Relaxed surfaces of CuNiHg2O4 (P2/c)

Miller indices refer to the conventional cell with roughly a = 3.1 Å, b = 5.4 Å, c = 12.2 Å, beta = 93.0°. A slab's termination, or an adsorbate's site, needn't be the most stable one. Unless it was free, the lattice is the bulk crystal's, which may come from another functional.

A (110) slab (8 Cu, 16 Hg, 8 Ni and 32 O atoms), relaxed in r2SCAN with the first 20 atoms held:
64
Lattice="6.278 0 0 0.4063 12.0361 0 0 0 24.3382" pbc="T T F"
Ni 0.076 0.315 10.801
Cu 3.215 0.315 10.801
Ni 0.279 6.333 10.801
Cu 3.418 6.333 10.801
O 4.942 5.369 11.585
O 1.663 1.367 11.651
Hg 1.78 3.376 11.701
Hg 4.935 3.376 11.692
O 4.932 1.382 11.797
O 1.868 5.386 11.769
O 3.513 11.442 12.541
O 0.298 7.438 12.569
Hg 0.386 9.448 12.637
Hg 3.509 9.449 12.646
O 0.503 11.457 12.688
O 3.502 7.455 12.753
Ni 1.684 0.473 13.537
Cu 4.823 0.473 13.537
Ni 1.887 6.491 13.537
Cu 5.026 6.491 13.537
Hg 3.472 9.309 7.147
O 3.429 7.316 7.224
Hg 0.386 9.304 7.154
O 0.435 11.307 7.239
O 0.296 7.307 7.271
O 3.567 11.305 7.264
Cu 1.856 6.332 7.972
Cu 1.602 0.154 8.095
Ni 4.984 6.413 8.089
Ni 4.751 0.096 8.17
O 3.398 5.184 8.479
Hg 3.292 3.209 8.695
Hg 0.176 3.276 8.81
O 0.291 5.284 8.828
O 3.165 1.21 8.948
O 0.074 1.261 8.887
O 4.974 7.285 9.884
Hg 5.043 9.307 9.91
O 1.898 7.237 10.011
Hg 1.887 9.231 9.986
O 1.899 11.207 10.008
O 5.156 11.327 9.997
O 3.288 1.497 14.341
O 0.267 1.617 14.33
O 0.268 5.587 14.327
Hg 3.401 3.518 14.428
Hg 0.28 3.593 14.352
O 3.471 5.54 14.454
O 5.279 11.615 15.39
O 1.876 7.54 15.51
Hg 1.99 9.549 15.529
O 2.093 11.563 15.451
Hg 5.152 9.616 15.643
O 5.047 7.641 15.859
Cu 0.158 0.634 16.243
Ni 3.286 0.693 16.168
Ni 3.46 6.411 16.249
Cu 0.31 6.493 16.366
O 1.731 1.517 17.099
O 4.877 1.52 17.074
O 1.87 5.518 17.067
O 5.016 5.508 17.114
Hg 1.78 3.52 17.184
Hg 4.972 3.515 17.191

A (010) slab (8 Cu, 16 Hg, 8 Ni and 32 O atoms), relaxed in r2SCAN with the first 20 atoms held:
64
Lattice="6.3538 0 0 0.8029 12.0162 0 0 0 24.1345" pbc="T T F"
Ni 1.588 0 10.724
Ni 4.765 0 10.724
Ni 1.99 6.008 10.724
Ni 5.167 6.008 10.724
O 3.576 7.01 11.633
O 6.753 7.01 11.633
Hg 0.602 9.012 11.65
Hg 3.779 9.012 11.65
O 0.805 11.015 11.633
O 3.982 11.015 11.633
O 1.779 1.008 12.485
O 4.956 1.008 12.485
Hg 1.789 3.004 12.486
Hg 4.966 3.004 12.486
O 1.799 5 12.485
O 4.976 5 12.485
Cu 0 0 13.431
Cu 3.177 0 13.431
Cu 0.401 6.008 13.431
Cu 3.578 6.008 13.431
Hg 1.789 3.004 7.099
Hg 4.966 3.004 7.099
O 1.69 0.999 7.175
O 4.867 0.999 7.175
O 1.888 5.009 7.175
O 5.065 5.009 7.175
Cu 0.049 0.095 7.988
Cu 3.226 0.095 7.988
Cu 3.529 5.913 7.988
Cu 6.706 5.913 7.988
Hg 2.191 9.012 8.722
Hg 5.367 9.012 8.722
O 2.014 7 8.755
O 5.191 7 8.755
O 2.367 11.025 8.755
O 5.544 11.025 8.755
O 3.199 1.011 9.937
O 6.376 1.011 9.937
Hg 0.201 3.004 9.89
Hg 3.378 3.004 9.89
O 0.379 4.997 9.937
O 3.556 4.997 9.937
O 2.171 7.007 14.31
O 5.348 7.007 14.31
Hg 2.191 9.012 14.35
Hg 5.367 9.012 14.35
O 2.21 11.017 14.31
O 5.387 11.017 14.31
O 3.103 1.013 15.364
O 6.28 1.013 15.364
Hg 0.201 3.004 15.397
Hg 3.378 3.004 15.397
O 0.475 4.995 15.364
O 3.652 4.995 15.364
Ni 2.098 6.15 16.09
Ni 5.274 6.15 16.09
Ni 2.284 11.874 16.09
Ni 5.461 11.874 16.09
O 0.525 7.017 16.947
O 3.702 7.017 16.947
O 3.856 11.007 16.947
O 7.033 11.007 16.947
Hg 0.602 9.012 17.095
Hg 3.779 9.012 17.095
